Relaxed structures: I4/mmm La2O2Te(101) on Fd-3m Ge(111)

2 cells of La2O2Te(101) on 4 of Ge(111), with [010] along [10-1]; the film is strained by +1.1% and −2.7% in the plane and +0.7% along its normal. The learned potential PET-MAD placed the film on the substrate, for up to three pairs of terminations. DFT then relaxed up to 6 Å on each side of the interface, with the rest of the substrate held and the rest of the film rigid, and the same atoms of each slab alone.

The interface (56 Ge, 4 H, 20 La, 20 O and 10 Te atoms), relaxed in r2SCAN+rVV10:
110
Lattice="4.0008 0 0 0 13.8592 0 0 0 56" pbc="T T F"
H 2.011 1.156 6.575
H 0.011 4.621 6.575
H 2.011 8.085 6.575
H 0.011 11.55 6.575
Ge 2.009 1.157 8.117
Ge 0.009 4.622 8.117
Ge 2.009 8.086 8.117
Ge 0.009 11.551 8.117
Ge 0.008 2.312 8.896
Ge 2.008 5.776 8.896
Ge 0.008 9.241 8.896
Ge 2.008 12.706 8.896
Ge 0.007 2.311 11.341
Ge 2.008 5.775 11.341
Ge 0.007 9.24 11.341
Ge 2.008 12.705 11.341
Ge 0.007 0 12.163
Ge 2.007 3.465 12.163
Ge 0.007 6.93 12.163
Ge 2.007 10.395 12.163
Ge 0 0 14.612
Ge 2 3.465 14.612
Ge 0 6.93 14.612
Ge 2 10.394 14.612
Ge 2 1.155 15.429
Ge 0 4.62 15.429
Ge 2 8.085 15.429
Ge 0 11.549 15.429
Ge 2 1.155 17.879
Ge 0 4.62 17.879
Ge 2 8.085 17.879
Ge 0 11.549 17.879
Ge 0 2.31 18.695
Ge 2 5.775 18.695
Ge 0 9.239 18.695
Ge 2 12.704 18.695
Ge 0 2.31 21.145
Ge 2 5.775 21.145
Ge 0 9.239 21.145
Ge 2 12.704 21.145
Ge 0 0 21.962
Ge 2 3.465 21.962
Ge 0 6.93 21.962
Ge 2 10.394 21.962
Ge 2.02 3.43 24.422
Ge 0.01 6.923 24.435
Ge 1.986 10.362 24.424
Ge 3.995 13.851 24.433
Ge 0.026 4.605 25.209
Ge 3.981 11.534 25.216
Ge 1.994 1.13 25.269
Ge 2.01 8.061 25.275
Ge 1.944 1.21 27.746
Ge 3.969 4.512 27.692
Ge 0.049 11.458 27.696
Ge 2.067 8.155 27.76
Ge 1.981 5.79 28.254
Ge 2.037 12.717 28.289
Ge 3.929 2.239 28.727
Ge 0.083 9.191 28.736
La 0.983 4.082 31.197
La 2.867 10.998 31.193
O 2.984 5.128 31.431
O 0.864 12.042 31.437
Te 2.941 1.576 32.423
Te 0.909 8.497 32.438
O 0.959 4.737 33.409
O 2.892 11.664 33.405
La 2.96 5.933 33.666
La 0.891 12.861 33.657
La 0.938 2.997 35.026
La 2.916 9.93 35.025
O 2.942 4.205 35.381
O 0.912 11.136 35.38
Te 2.928 0.415 36.344
Te 0.927 7.344 36.344
O 0.927 3.55 37.33
O 2.928 10.48 37.33
La 2.927 4.725 37.699
La 0.926 11.655 37.699
La 0.927 1.787 38.942
La 2.928 8.716 38.942
O 2.927 2.959 39.316
O 0.927 9.889 39.316
Te 0.927 6.096 40.294
Te 2.928 13.025 40.294
O 0.927 2.301 41.279
O 2.928 9.231 41.279
La 2.927 3.476 41.648
La 0.926 10.406 41.648
La 0.927 0.538 42.892
La 2.928 7.467 42.892
O 2.927 1.711 43.265
O 0.927 8.64 43.265
Te 0.927 4.847 44.243
Te 2.928 11.777 44.243
O 0.929 1.063 45.217
O 2.929 7.992 45.217
La 2.927 2.289 45.528
La 0.926 9.218 45.528
La 2.93 6.255 46.905
La 0.93 13.185 46.905
O 2.93 0.535 47.174
O 0.93 7.464 47.174
Te 0.929 3.729 48.182
Te 2.929 10.659 48.182
O 0.931 0.229 49.159
O 2.931 7.159 49.159
La 2.93 1.282 49.281
La 0.929 8.212 49.281

The strained slab of I4/mmm La2O2Te(101) alone (20 La, 20 O and 10 Te atoms), relaxed in r2SCAN+rVV10:
50
Lattice="4.0008 0 0 0 13.8592 0 0 0 32" pbc="T T F"
La 0.94 3.927 6.994
La 2.94 10.857 6.994
O 2.94 4.981 7.094
O 0.94 11.911 7.094
Te 2.94 1.513 8.128
Te 0.94 8.442 8.128
O 0.94 4.686 9.098
O 2.94 11.616 9.098
La 2.94 5.894 9.361
La 0.939 12.823 9.361
La 0.94 2.928 10.744
La 2.94 9.857 10.744
O 2.94 4.159 11.067
O 0.94 11.088 11.067
Te 2.94 0.359 12.049
Te 0.94 7.289 12.049
O 0.94 3.495 13.034
O 2.94 10.424 13.034
La 2.939 4.67 13.404
La 0.939 11.599 13.404
La 0.94 1.731 14.647
La 2.94 8.661 14.647
O 2.94 2.904 15.021
O 0.939 9.834 15.021
Te 0.94 6.04 15.999
Te 2.94 12.97 15.999
O 0.94 2.246 16.984
O 2.94 9.175 16.984
La 2.939 3.421 17.353
La 0.939 10.35 17.353
La 0.94 0.483 18.597
La 2.94 7.412 18.597
O 2.94 1.655 18.97
O 0.939 8.585 18.97
Te 0.94 4.792 19.948
Te 2.94 11.721 19.948
O 0.941 1.008 20.922
O 2.942 7.937 20.922
La 2.939 2.233 21.233
La 0.939 9.163 21.233
La 2.943 6.2 22.61
La 0.942 13.13 22.61
O 2.942 0.479 22.879
O 0.942 7.409 22.879
Te 0.941 3.674 23.887
Te 2.942 10.603 23.887
O 0.943 0.174 24.864
O 2.943 7.104 24.864
La 2.942 1.227 24.986
La 0.942 8.157 24.986
